Relaxed point defects in Ca3Si2O7 (Ima2)

Each is one defect in a periodic cell, named by the atoms that it adds and removes. Nearby atoms may have rearranged, and its site needn't be the most stable one. Unless it was free, the lattice is the bulk crystal's, which may come from another functional.

O in place of one Si atom (Ca24O57Si15, charge -1, atomic moments summing to 0.9 μB), loosely relaxed in r2SCAN:
96
Lattice="0 -10.1686 0 0 0 -11.4356 10.985 -2.5421 -5.7178" pbc="T T T"
Ca 10.984 -7.622 -17.146
O 10.247 -11.764 -15.548
O 10.07 -6.726 -15.177
O 10.825 -2.556 -14.755
Ca 8.782 -10.279 -14.452
Ca 8.769 -5.046 -14.435
Ca 5.546 -7.618 -13.724
Ca 5.51 -2.574 -13.72
O 10.082 -8.589 -13.22
O 7.488 -8.763 -13.053
O 3.52 -8.6 -13.093
O 7.454 -3.545 -13.072
O 3.486 -3.553 -12.996
O 10.012 -3.828 -12.913
O 8.918 -11.477 -12.455
Si 2.235 -7.897 -12.375
O 8.734 -6.4 -12.387
O 2.11 -6.292 -12.411
O 2.119 -1.218 -12.392
Si 8.738 -7.994 -12.332
Si 8.81 -2.937 -12.311
Si 2.197 -2.83 -12.317
O 5.427 -6.575 -11.664
O 5.488 -1.513 -11.654
Ca 3.769 -10.135 -11.224
Ca 7.222 -5.082 -11.197
Ca 7.357 -10.323 -11.146
Ca 3.62 -5.108 -11.061
O 8.946 -8.67 -10.875
O 2.055 -8.601 -10.933
O 1.955 -3.468 -10.847
O 8.648 -3.393 -10.748
O 5.532 -8.896 -10.185
Si 5.483 -7.269 -10.167
O 5.387 -3.799 -10.119
Si 5.411 -2.173 -10.14
O 0.717 -0.804 -9.737
O 0.938 -5.99 -9.465
O 10.094 -6.029 -9.484
O 4.092 -1.466 -9.452
O 10.035 -11.075 -9.446
O 4.193 -6.638 -9.376
O 6.777 -6.588 -9.42
O 6.669 -11.676 -9.321
Ca 2.241 -7.685 -8.756
Ca 8.679 -7.623 -8.817
Ca 8.602 -2.504 -8.749
Ca 2.172 -2.403 -8.74
Si 10.979 -10.142 -8.569
Si 0.006 -5.093 -8.53
Ca 5.473 -10.12 -7.999
Ca 5.469 -5.093 -8.011
O 10.089 -9.215 -7.497
O 10.051 -4.152 -7.55
O 0.914 -4.137 -7.502
O 0.971 -8.975 -7.361
O 3.499 -3.983 -7.371
O 3.548 -9.157 -7.287
O 7.509 -9.151 -7.287
O 7.472 -4.106 -7.302
O 8.879 -11.481 -6.664
O 8.893 -6.411 -6.673
O 2.225 -6.342 -6.67
O 2.12 -1.246 -6.697
Si 8.795 -9.871 -6.597
Si 2.16 -9.781 -6.619
Si 8.775 -4.806 -6.616
Si 2.258 -4.746 -6.631
O 5.543 -11.209 -5.947
O 5.54 -6.14 -5.947
Ca 0.01 -7.703 -5.757
Ca 0.079 -2.549 -5.73
Ca 3.746 -7.625 -5.454
Ca 3.707 -2.445 -5.479
Ca 7.348 -7.604 -5.372
Ca 7.275 -2.566 -5.445
O 2.078 -4.059 -5.172
O 8.996 -4.104 -5.179
O 2.143 -9.212 -5.077
O 9.02 -9.223 -5.13
O 5.477 -3.818 -4.468
Si 5.566 -10.537 -4.439
O 5.574 -8.912 -4.418
Si 5.517 -5.445 -4.449
O 0.887 -6.666 -3.772
O 6.862 -11.228 -3.703
O 4.228 -6.116 -3.687
O 6.815 -6.078 -3.675
O 0.939 -1.63 -3.724
O 4.279 -1.035 -3.664
Ca 2.359 -10.19 -3.092
Ca 2.318 -5.085 -3.094
Si 0.002 -2.558 -2.838
O 0.94 -8.549 -1.848
O 0.903 -3.488 -1.78
Ca 0.032 -10.167 -0.319

O in place of one Si atom (Ca24O57Si15, charge -3, atomic moments summing to 0.9 μB), loosely relaxed in r2SCAN:
96
Lattice="0 -10.1686 0 0 0 -11.4356 10.985 -2.5421 -5.7178" pbc="T T T"
O 10.58 -11.12 -15.54
O 9.64 -12.095 -15.441
O 10.082 -6.751 -15.194
Ca 8.732 -10.261 -14.415
Ca 8.765 -5.073 -14.445
Ca 5.518 -7.608 -13.732
Ca 5.481 -2.565 -13.68
O 10.087 -8.588 -13.232
O 7.483 -8.709 -13.052
O 10.033 -3.72 -13.138
O 3.525 -3.643 -13.009
O 7.437 -3.576 -13.026
Si 2.301 -7.822 -12.471
O 2.087 -6.216 -12.517
O 2.197 -1.288 -12.515
O 8.823 -11.477 -12.392
O 8.779 -6.387 -12.377
Si 2.24 -2.884 -12.361
Si 8.839 -2.943 -12.369
Si 8.762 -7.985 -12.335
O 5.388 -6.627 -11.621
O 5.41 -1.549 -11.597
Ca 0.228 -0.151 -11.277
Ca 7.246 -10.278 -11.176
Ca 7.229 -5.108 -11.186
O 2.363 -8.34 -10.98
Ca 3.553 -5.187 -10.982
Ca 3.534 -10.283 -10.925
O 8.94 -8.684 -10.887
O 1.96 -3.503 -10.89
O 8.87 -3.537 -10.828
O 5.511 -8.935 -10.11
Si 5.449 -7.309 -10.113
O 5.483 -3.873 -10.133
Si 5.491 -2.243 -10.102
O 1.678 -0.527 -9.802
O 0.99 -5.979 -9.47
O 10.076 -6.031 -9.476
O 6.812 -11.728 -9.402
O 10.09 -11.126 -9.423
O 6.776 -6.616 -9.42
O 4.192 -6.672 -9.277
O 4.265 -1.637 -9.229
Ca 2.128 -7.872 -8.796
Ca 8.684 -7.644 -8.826
Ca 8.71 -2.571 -8.777
Ca 2.116 -2.286 -8.757
Si 10.982 -10.182 -8.507
Si 0.033 -5.103 -8.542
Ca 5.474 -10.187 -7.979
Ca 5.474 -5.095 -8.006
O 10.043 -9.235 -7.493
O 10.095 -4.188 -7.489
O 0.897 -4.127 -7.504
O 3.514 -9.209 -7.261
O 7.462 -9.116 -7.317
O 0.886 -9.025 -7.283
O 7.504 -4.125 -7.321
O 3.504 -4.049 -7.336
O 8.762 -11.471 -6.72
O 8.896 -6.455 -6.708
Si 8.727 -9.873 -6.616
Si 2.109 -9.808 -6.586
O 2.145 -6.355 -6.629
Si 2.222 -4.754 -6.623
Si 8.789 -4.846 -6.626
O 2.08 -1.274 -6.595
O 5.555 -6.14 -5.953
O 5.578 -11.238 -5.923
Ca 0.002 -2.427 -5.762
Ca 0.019 -7.702 -5.719
Ca 3.722 -7.642 -5.473
Ca 3.72 -2.473 -5.516
Ca 7.322 -7.605 -5.398
Ca 7.373 -2.545 -5.367
O 8.964 -4.229 -5.153
O 2.042 -4.044 -5.174
O 2.132 -9.202 -5.051
O 8.926 -9.216 -5.148
Si 5.525 -5.444 -4.457
O 5.518 -3.819 -4.463
Si 5.529 -10.552 -4.424
O 5.552 -8.924 -4.432
O 0.868 -6.688 -3.72
O 4.222 -6.104 -3.725
O 6.804 -6.104 -3.666
O 0.88 -1.603 -3.744
O 4.229 -1.06 -3.691
O 6.795 -11.215 -3.624
Ca 2.316 -10.193 -3.067
Ca 2.31 -5.089 -3.133
Si 0.004 -2.566 -2.84
O 3.492 -8.51 -1.889
O 0.935 -3.521 -1.833
O 0.918 -8.549 -1.739
Ca 0.014 -5.112 -0.02

O in place of one Si atom (Ca24O57Si15, charge -5, atomic moments summing to 0.9 μB), loosely relaxed in r2SCAN:
96
Lattice="0 -10.1686 0 0 0 -11.4356 10.985 -2.5421 -5.7178" pbc="T T T"
O 9.858 -11.914 -15.262
O 10.151 -6.706 -15.24
Ca 8.534 -10.244 -14.578
Ca 8.71 -5.106 -14.574
Si 10.954 -12.56 -14.239
Ca 5.498 -7.677 -13.774
Ca 5.504 -2.612 -13.776
O 9.994 -8.611 -13.36
O 10.023 -3.443 -13.267
O 7.429 -8.678 -13.085
O 3.475 -3.611 -13.061
O 3.526 -8.664 -12.993
O 7.463 -3.666 -13.036
O 8.675 -11.418 -12.461
O 8.821 -6.342 -12.503
Si 8.728 -7.947 -12.449
O 2.161 -6.346 -12.434
Si 2.177 -2.875 -12.408
Si 8.716 -2.852 -12.382
O 2.106 -1.268 -12.411
Si 2.204 -7.962 -12.329
O 5.569 -6.572 -11.693
O 5.483 -1.541 -11.676
Ca 3.668 -10.229 -11.169
Ca 3.692 -5.127 -11.167
Ca 7.272 -10.197 -11.146
Ca 7.401 -5.17 -11.059
O 8.928 -8.606 -10.999
O 1.933 -3.577 -10.968
O 2.05 -8.598 -10.852
O 8.935 -3.456 -10.896
O 5.484 -8.927 -10.271
Si 5.53 -7.301 -10.203
O 5.51 -3.847 -10.175
Si 5.484 -2.217 -10.174
O 9.952 -5.839 -9.557
O 9.991 -10.933 -9.487
O 4.228 -6.609 -9.489
O 0.959 -6.06 -9.502
O 0.905 -0.742 -9.492
O 6.778 -11.722 -9.421
O 6.844 -6.726 -9.406
O 4.183 -1.565 -9.424
Ca 9.044 -7.792 -8.864
Ca 2.161 -2.483 -8.793
Ca 8.744 -2.453 -8.799
Ca 2.355 -7.745 -8.629
Si 0.021 -5.149 -8.598
Si 10.972 -5.033 -8.641
Ca 5.494 -10.185 -7.957
Ca 5.465 -5.175 -8.022
O 0.629 -8.886 -7.596
O 0.859 -4.253 -7.494
O 3.476 -4.171 -7.473
O 10.099 -4.115 -7.546
O 10.2 -9.352 -7.359
O 7.59 -9.251 -7.419
O 4.034 -8.673 -7.381
O 7.506 -4.144 -7.427
O 1.78 -1.712 -6.846
O 8.86 -11.561 -6.652
O 8.929 -6.438 -6.749
Si 8.789 -4.832 -6.7
Si 8.853 -9.941 -6.631
O 2.088 -6.401 -6.624
Si 2.231 -4.792 -6.638
O 5.551 -11.34 -5.984
O 5.492 -6.136 -5.963
Ca 0.038 -2.449 -5.874
Ca 0.012 -7.555 -5.82
Ca 10.928 -12.675 -5.721
Ca 7.209 -7.702 -5.595
Ca 3.393 -2.172 -5.563
Ca 3.591 -7.771 -5.39
Ca 7.252 -2.549 -5.4
O 3.619 -10.012 -5.182
O 8.915 -9.223 -5.165
O 8.957 -4.179 -5.235
O 2.13 -4.119 -5.175
Si 5.286 -10.519 -4.519
Si 5.534 -5.507 -4.451
O 5.601 -3.896 -4.382
O 5.722 -8.923 -4.333
O 1.563 -8.079 -4.07
O 0.924 -1.562 -3.812
O 6.674 -11.265 -3.746
O 4.254 -6.153 -3.659
O 6.847 -6.211 -3.746
O 0.284 -6.037 -3.619
O 4.232 -1.141 -3.449
Ca 2.327 -10.068 -3.178
Ca 2.282 -5.17 -3.166
Si 0.24 -7.59 -3.048
O 0.897 -3.479 -1.926
O 0.9 -8.587 -1.742
Ca 0.018 -5.183 -0.065

Ca in place of one O atom (Ca25O55Si16, charge +2), loosely relaxed in r2SCAN:
96
Lattice="0 -10.1686 0 0 0 -11.4356 10.985 -2.5421 -5.7178" pbc="T T T"
O 10.062 -6.691 -15.248
O 10.472 -11.573 -14.88
Ca 8.732 -5.064 -14.56
Ca 8.737 -10.202 -14.526
Si 10.983 -7.62 -14.353
Ca 5.489 -7.621 -13.774
Ca 5.473 -2.556 -13.77
O 10.069 -8.531 -13.288
O 3.519 -8.644 -13.064
O 7.479 -8.622 -13.084
O 3.497 -3.557 -13.078
O 7.495 -3.548 -13.145
O 10.148 -3.412 -13.029
O 8.884 -11.369 -12.365
Si 2.224 -7.935 -12.366
Si 8.749 -7.894 -12.401
O 2.126 -6.331 -12.429
O 8.883 -6.286 -12.43
Si 2.217 -2.838 -12.368
Si 8.685 -2.799 -12.376
O 2.149 -1.228 -12.419
O 5.484 -6.57 -11.708
O 5.517 -1.495 -11.71
Ca 10.983 -5.503 -11.515
Ca 0.012 -10.124 -11.295
Ca 3.727 -10.179 -11.168
Ca 7.262 -10.146 -11.192
Ca 3.689 -5.101 -11.18
Ca 7.237 -5.101 -11.194
O 2.014 -8.641 -10.926
O 9.008 -8.55 -10.934
O 1.997 -3.532 -10.928
O 8.797 -3.402 -10.848
Ca 10.914 -2.552 -10.744
O 5.499 -8.884 -10.201
Si 5.481 -7.259 -10.208
O 5.506 -3.791 -10.178
Si 5.482 -2.163 -10.2
O 0.918 -5.982 -9.555
O 10.103 -11.131 -9.466
O 10.062 -5.998 -9.491
O 4.181 -1.507 -9.45
O 6.74 -11.616 -9.419
O 4.182 -6.611 -9.443
O 6.78 -6.596 -9.448
O 0.837 -1.036 -9.405
Ca 2.24 -7.619 -8.898
Ca 8.665 -7.61 -8.776
Ca 2.318 -2.582 -8.846
Si 10.952 -5.07 -8.551
Ca 8.503 -2.472 -8.638
Si 0.254 -10.167 -8.326
Ca 5.485 -10.137 -8.042
Ca 5.508 -5.112 -8.045
O 0.937 -4.173 -7.587
O 10.061 -9.251 -7.517
O 3.436 -9.164 -7.461
O 10.056 -4.104 -7.547
O 3.529 -4.113 -7.363
O 7.49 -9.162 -7.313
O 7.474 -4.087 -7.292
Si 2.149 -9.923 -6.829
O 2.093 -6.428 -6.735
O 8.904 -6.37 -6.675
Si 2.244 -4.823 -6.693
O 8.859 -11.482 -6.609
Si 8.767 -9.871 -6.591
Si 8.795 -4.764 -6.606
O 2.12 -1.372 -6.639
O 5.491 -11.234 -5.999
O 5.503 -6.169 -5.996
Ca 0.041 -7.183 -5.734
Ca 3.732 -7.659 -5.542
Ca 3.723 -2.56 -5.493
Ca 7.222 -2.569 -5.45
O 1.892 -9.169 -5.358
Ca 7.316 -7.604 -5.427
O 8.996 -9.178 -5.151
O 1.973 -4.169 -5.229
O 9.007 -4.04 -5.17
Si 5.516 -10.548 -4.498
O 5.474 -8.923 -4.491
Si 5.483 -5.476 -4.497
O 5.452 -3.848 -4.484
O 4.19 -6.166 -3.756
O 0.852 -1.562 -3.782
O 6.813 -11.206 -3.734
O 0.88 -6.67 -3.729
O 6.792 -6.09 -3.717
O 4.228 -1.066 -3.734
Ca 2.341 -5.104 -3.082
Ca 2.44 -10.214 -2.984
Si 0.009 -7.63 -2.805
O 0.919 -3.459 -1.853
O 0.935 -8.598 -1.834
Ca 0.003 -5.062 -0.069

Ca in place of one O atom (Ca25O55Si16, charge +4), loosely relaxed in r2SCAN:
96
Lattice="0 -10.1686 0 0 0 -11.4356 10.985 -2.5421 -5.7178" pbc="T T T"
O 10.263 -11.819 -15.165
O 10.106 -6.572 -15.241
Ca 8.723 -10.167 -14.601
Ca 8.619 -5.073 -14.556
Si 10.948 -7.564 -14.341
Ca 5.456 -7.641 -13.768
Ca 5.491 -2.542 -13.745
O 10.002 -8.485 -13.32
O 7.44 -8.658 -13.121
O 3.465 -3.509 -13.091
O 10.128 -3.48 -13.15
O 7.473 -3.555 -13.044
O 3.519 -8.681 -12.945
O 8.923 -11.405 -12.432
Si 8.674 -7.889 -12.423
O 2.1 -6.352 -12.439
O 8.803 -6.283 -12.434
Si 8.715 -2.831 -12.35
Si 2.203 -7.951 -12.31
Si 2.193 -2.879 -12.302
O 2.059 -1.27 -12.177
O 5.537 -6.601 -11.698
O 5.418 -1.471 -11.677
Ca 10.904 -9.694 -11.527
Ca 10.834 -5.581 -11.451
Ca 3.761 -5.141 -11.282
Ca 7.209 -10.16 -11.247
Ca 7.235 -5.089 -11.149
Ca 3.701 -10.13 -11.005
O 8.952 -8.545 -10.955
O 1.936 -8.618 -10.861
O 2.018 -3.642 -10.894
O 9 -3.474 -10.87
Si 5.503 -7.251 -10.179
O 5.471 -3.789 -10.183
Si 5.465 -2.164 -10.181
O 5.517 -8.877 -10.134
O 10.214 -11.23 -9.559
O 6.777 -11.647 -9.466
O 4.194 -6.565 -9.46
O 0.853 -5.979 -9.514
O 6.776 -6.56 -9.407
O 10.08 -6.023 -9.428
O 4.193 -1.526 -9.343
Ca 2.281 -7.48 -8.872
Ca 2.387 -2.763 -8.915
Ca 8.632 -7.608 -8.779
Ca 8.553 -2.513 -8.704
O 1.488 -0.56 -8.683
Si 10.954 -5.08 -8.49
Si 0.015 -10.009 -8.292
Ca 5.595 -10.156 -8.03
Ca 5.5 -5.064 -8.031
O 10.125 -9.284 -7.66
O 3.483 -9.136 -7.463
O 0.911 -4.145 -7.548
O 10.05 -4.103 -7.511
Si 2.248 -10.102 -7.291
O 7.547 -9.172 -7.336
O 3.484 -4.055 -7.298
O 7.477 -4.07 -7.292
O 0.836 -9.077 -7.117
O 8.921 -11.488 -6.685
Si 8.85 -9.873 -6.667
O 2.098 -6.403 -6.694
O 8.884 -6.378 -6.667
Si 2.207 -4.797 -6.631
Si 8.775 -4.775 -6.59
O 2.112 -1.015 -6.144
O 5.456 -11.236 -5.993
O 5.493 -6.143 -5.989
Ca 10.888 -12.626 -5.796
Ca 10.975 -7.632 -5.773
Ca 3.789 -7.576 -5.557
Ca 7.229 -2.545 -5.472
Ca 7.32 -7.618 -5.449
Ca 3.712 -2.556 -5.382
O 9.096 -9.174 -5.231
O 1.91 -4.136 -5.179
O 9.013 -4.042 -5.158
Ca 0.153 -0.08 -5.096
Si 5.51 -10.532 -4.502
O 5.445 -8.907 -4.528
Si 5.485 -5.464 -4.477
O 5.487 -3.836 -4.445
O 1.086 -6.929 -3.854
O 6.825 -11.172 -3.757
O 4.174 -6.141 -3.752
O 6.767 -6.14 -3.714
O 0.886 -1.554 -3.665
O 4.25 -1.036 -3.686
Ca 2.293 -5.14 -3.08
Si 0.094 -7.724 -2.877
Ca 2.516 -10.391 -2.688
O 0.952 -8.669 -1.819
O 0.895 -3.48 -1.78

Ca in place of one O atom (Ca25O55Si16, charge -2), loosely relaxed in r2SCAN:
96
Lattice="0 -10.1686 0 0 0 -11.4356 10.985 -2.5421 -5.7178" pbc="T T T"
O 9.467 -12.306 -15.323
O 10.131 -6.626 -15.29
Ca 8.793 -4.977 -14.553
Ca 8.853 -10.266 -14.492
Si 10.854 -12.334 -14.288
Ca 5.495 -7.598 -13.734
Ca 5.477 -2.565 -13.732
O 10.036 -8.461 -13.369
O 3.508 -8.62 -13.052
O 7.467 -8.588 -13.113
O 7.412 -3.653 -13.091
O 10.078 -3.326 -13.081
O 3.485 -3.565 -13.019
O 8.608 -11.404 -12.415
Si 8.741 -7.864 -12.418
O 2.094 -6.307 -12.426
O 8.81 -6.252 -12.443
Si 2.192 -2.831 -12.358
Si 8.617 -2.833 -12.389
O 2.112 -1.223 -12.396
Si 2.214 -7.916 -12.343
O 5.394 -6.563 -11.663
O 5.415 -1.505 -11.699
Ca 10.934 -5.614 -11.453
Ca 7.169 -10.14 -11.264
Ca 7.198 -5.098 -11.17
Ca 3.66 -10.159 -11.122
O 8.896 -8.578 -10.957
Ca 3.573 -5.115 -11.038
O 2.034 -8.574 -10.888
O 1.918 -3.492 -10.912
O 8.805 -3.412 -10.862
O 5.445 -8.901 -10.19
Si 5.411 -7.277 -10.172
O 5.44 -3.803 -10.171
Si 5.431 -2.174 -10.194
O 0.961 -5.957 -9.561
O 10.139 -11.179 -9.464
O 6.716 -11.647 -9.445
O 4.128 -6.642 -9.381
O 6.733 -6.626 -9.439
O 9.996 -5.975 -9.442
O 4.148 -1.5 -9.439
O 0.805 -0.719 -9.434
Ca 8.641 -7.663 -8.84
Ca 2.18 -2.357 -8.81
Ca 2.116 -7.751 -8.733
Si 0.042 -5.028 -8.657
Ca 8.534 -2.504 -8.728
Si 10.94 -5.03 -8.577
Ca 5.511 -10.192 -7.986
Ca 5.475 -5.151 -8.024
O 10.087 -9.263 -7.57
O 0.996 -4.106 -7.634
O 7.468 -4.162 -7.469
O 10.045 -4.135 -7.514
O 3.57 -4.087 -7.4
O 7.512 -9.172 -7.33
O 3.668 -9.048 -7.336
O 8.867 -6.488 -6.795
O 2.553 -1.367 -6.764
O 8.882 -11.501 -6.715
Si 2.344 -9.902 -6.745
O 2.189 -6.366 -6.704
Si 8.714 -4.882 -6.727
Si 2.284 -4.754 -6.678
Si 8.799 -9.895 -6.647
O 5.694 -11.209 -5.905
O 5.596 -6.148 -5.944
Ca 0.107 -6.895 -5.738
Ca 10.914 -2.631 -5.696
Ca 3.768 -7.655 -5.472
Ca 3.934 -2.569 -5.545
Ca 7.356 -7.643 -5.38
Ca 0.039 -10.03 -5.319
O 8.878 -4.302 -5.255
O 9.045 -9.232 -5.19
O 2.139 -4.063 -5.207
Ca 7.524 -2.474 -5.179
O 2.299 -9.385 -5.105
Si 5.569 -10.533 -4.409
O 5.525 -8.905 -4.415
Si 5.594 -5.46 -4.444
O 5.629 -3.836 -4.424
O 0.79 -1.499 -3.805
O 1.008 -6.752 -3.682
O 4.265 -6.096 -3.712
O 6.866 -6.137 -3.662
O 4.271 -1.097 -3.708
O 6.812 -11.139 -3.548
Ca 2.366 -5.075 -3.099
Ca 2.45 -10.231 -3.017
Si 0.05 -7.689 -2.824
O 0.922 -3.441 -1.889
O 0.924 -8.623 -1.772
Ca 0 -5.084 -0.095

Ca in place of one O atom (Ca25O55Si16, charge -4), loosely relaxed in r2SCAN:
96
Lattice="0 -10.1686 0 0 0 -11.4356 10.985 -2.5421 -5.7178" pbc="T T T"
O 10.026 -11.789 -15.179
O 9.919 -6.758 -15.19
Ca 8.409 -10.214 -14.587
Ca 8.706 -4.937 -14.475
Si 10.923 -7.612 -14.273
Si 10.952 -2.539 -14.282
Ca 5.486 -7.895 -13.878
Ca 5.502 -2.677 -13.831
O 10.072 -8.59 -13.245
O 10.095 -3.449 -13.168
O 3.398 -8.503 -13.009
O 7.546 -8.49 -12.971
O 3.494 -3.608 -12.96
O 7.528 -3.597 -12.961
O 8.864 -11.398 -12.359
O 2.149 -1.221 -12.368
Si 2.108 -7.893 -12.289
Si 8.853 -7.874 -12.286
O 1.991 -6.278 -12.344
O 9.002 -6.266 -12.329
Si 2.242 -2.819 -12.29
Si 8.78 -2.833 -12.271
O 5.503 -1.629 -11.807
O 5.486 -6.569 -11.696
Ca 10.818 -10.247 -11.515
Ca 0.124 -5.095 -11.48
Ca 3.839 -10.14 -11.383
Ca 7.143 -10.142 -11.368
Ca 3.709 -5.142 -11.162
Ca 7.285 -5.138 -11.168
O 9.059 -8.6 -10.852
O 1.982 -3.526 -10.856
O 1.94 -8.605 -10.844
O 9.01 -3.528 -10.831
O 5.494 -8.894 -10.264
O 5.491 -3.885 -10.264
Si 5.493 -2.26 -10.312
Si 5.493 -7.274 -10.205
O 4.164 -1.535 -9.652
O 6.818 -11.709 -9.639
O 10.066 -11.078 -9.492
O 0.954 -5.895 -9.454
O 0.792 -1.013 -9.472
O 4.197 -6.63 -9.428
O 6.794 -6.626 -9.44
O 10.125 -5.963 -9.423
Ca 2.295 -7.586 -8.766
Ca 8.687 -7.581 -8.767
Ca 2.349 -2.52 -8.795
Ca 8.646 -2.515 -8.784
Ca 5.487 -10.753 -8.005
Ca 5.488 -4.91 -7.956
O 0.923 -9.211 -7.613
O 10.099 -9.179 -7.627
O 3.323 -4.28 -7.473
O 7.65 -4.281 -7.492
O 0.77 -4.061 -7.516
O 10.193 -4.067 -7.466
O 3.452 -9.112 -7.243
O 7.558 -9.085 -7.226
O 8.895 -11.445 -6.711
O 1.828 -6.414 -6.674
O 9.142 -6.415 -6.67
Si 2.052 -4.813 -6.659
O 2.105 -1.297 -6.707
Si 2.154 -9.854 -6.599
Si 8.863 -9.833 -6.606
Si 8.898 -4.817 -6.644
Ca 5.49 -8.588 -6.222
O 5.512 -6.295 -5.905
O 5.501 -10.815 -5.754
Ca 10.958 -12.661 -5.713
Ca 0.051 -2.473 -5.69
Ca 3.889 -2.513 -5.617
Ca 7.1 -2.5 -5.616
O 1.666 -9.222 -5.199
O 9.343 -9.211 -5.197
O 1.982 -4.116 -5.203
O 8.936 -4.126 -5.189
Ca 3.009 -7.402 -4.942
Ca 7.954 -7.397 -4.947
O 5.495 -3.919 -4.591
Si 5.499 -5.524 -4.445
Si 5.494 -10.378 -4.001
O 6.823 -11.594 -3.7
O 1.054 -6.782 -3.739
O 0.964 -1.572 -3.746
O 4.173 -1.425 -3.702
O 4.18 -6.02 -3.606
O 6.805 -6.022 -3.586
Ca 2.587 -10.209 -3.143
Ca 2.296 -4.944 -3.056
Si 0.023 -7.648 -2.861
Si 0.066 -2.476 -2.811
O 0.839 -8.579 -1.757
O 0.954 -3.449 -1.786

Ca in place of one O atom (Ca25O55Si16, charge +3, atomic moments summing to 0.3 μB), relaxed in r2SCAN:
96
Lattice="0 -10.1686 0 0 0 -11.4356 10.985 -2.5421 -5.7178" pbc="T T T"
O 10.204 -11.805 -15.22
O 10.117 -6.593 -15.221
Ca 8.697 -10.168 -14.577
Ca 8.62 -5.095 -14.55
Si 10.965 -7.588 -14.326
Si 10.969 -12.546 -14.084
Ca 5.469 -7.632 -13.754
Ca 5.49 -2.565 -13.732
O 10.023 -8.512 -13.303
O 10.096 -3.482 -13.23
O 7.454 -8.643 -13.107
O 3.47 -3.495 -13.051
O 7.469 -3.587 -13.016
O 3.536 -8.646 -12.924
O 8.888 -11.415 -12.451
Si 8.703 -7.899 -12.404
O 2.127 -6.311 -12.408
O 8.845 -6.293 -12.42
Si 8.73 -2.844 -12.362
Si 2.216 -7.912 -12.306
Si 2.19 -2.84 -12.291
O 2.051 -1.23 -12.222
O 5.55 -6.578 -11.687
O 5.425 -1.476 -11.674
Ca 10.971 -9.699 -11.487
Ca 10.912 -5.523 -11.461
Ca 7.221 -10.166 -11.244
Ca 3.762 -5.103 -11.236
Ca 7.282 -5.101 -11.121
Ca 3.68 -10.138 -11.016
O 1.933 -8.597 -10.867
O 8.956 -8.565 -10.942
O 2.015 -3.574 -10.863
O 9.051 -3.465 -10.882
O 5.511 -8.881 -10.152
Si 5.512 -7.254 -10.181
O 5.509 -3.796 -10.175
Si 5.475 -2.172 -10.181
O 6.782 -11.647 -9.462
O 10.205 -11.183 -9.531
O 4.204 -6.574 -9.454
O 0.864 -5.996 -9.516
O 6.791 -6.588 -9.396
O 10.085 -6.004 -9.442
O 4.197 -1.543 -9.351
Ca 2.294 -7.505 -8.858
Ca 8.673 -7.623 -8.781
Ca 2.355 -2.705 -8.847
O 1.457 -0.499 -8.8
Ca 8.575 -2.502 -8.717
Si 10.973 -5.074 -8.503
Ca 5.577 -10.168 -8.032
Ca 5.505 -5.094 -8.017
O 10.08 -9.275 -7.574
O 3.463 -9.208 -7.504
O 0.93 -4.177 -7.537
O 10.062 -4.096 -7.524
Si 2.193 -10.13 -7.311
O 7.514 -9.174 -7.325
O 3.507 -4.073 -7.319
O 7.489 -4.082 -7.301
O 0.789 -9.095 -7.173
O 8.889 -11.493 -6.67
O 2.126 -6.42 -6.688
O 8.896 -6.384 -6.671
Si 8.802 -9.878 -6.629
Si 2.242 -4.815 -6.63
Si 8.792 -4.779 -6.601
O 2.003 -1.261 -6.405
O 5.469 -11.242 -5.984
O 5.457 -6.183 -5.991
Ca 10.915 -12.601 -5.823
Ca 10.97 -7.63 -5.765
Ca 3.717 -7.698 -5.493
Ca 7.284 -7.617 -5.464
Ca 7.232 -2.573 -5.463
Ca 3.702 -2.542 -5.403
O 9.03 -9.175 -5.191
O 1.962 -4.14 -5.184
O 9.023 -4.061 -5.162
Ca 0.253 -10.186 -5.072
Si 5.524 -10.558 -4.482
O 5.491 -8.934 -4.483
Si 5.452 -5.495 -4.489
O 5.455 -3.864 -4.462
O 0.9 -6.66 -3.77
O 6.828 -11.226 -3.739
O 4.161 -6.173 -3.733
O 6.755 -6.139 -3.727
O 0.924 -1.576 -3.686
O 4.262 -1.073 -3.68
Ca 2.323 -5.09 -3.06
Si 0.057 -7.647 -2.852
Ca 2.532 -10.289 -2.775
O 0.963 -8.589 -1.827
O 0.897 -3.466 -1.767
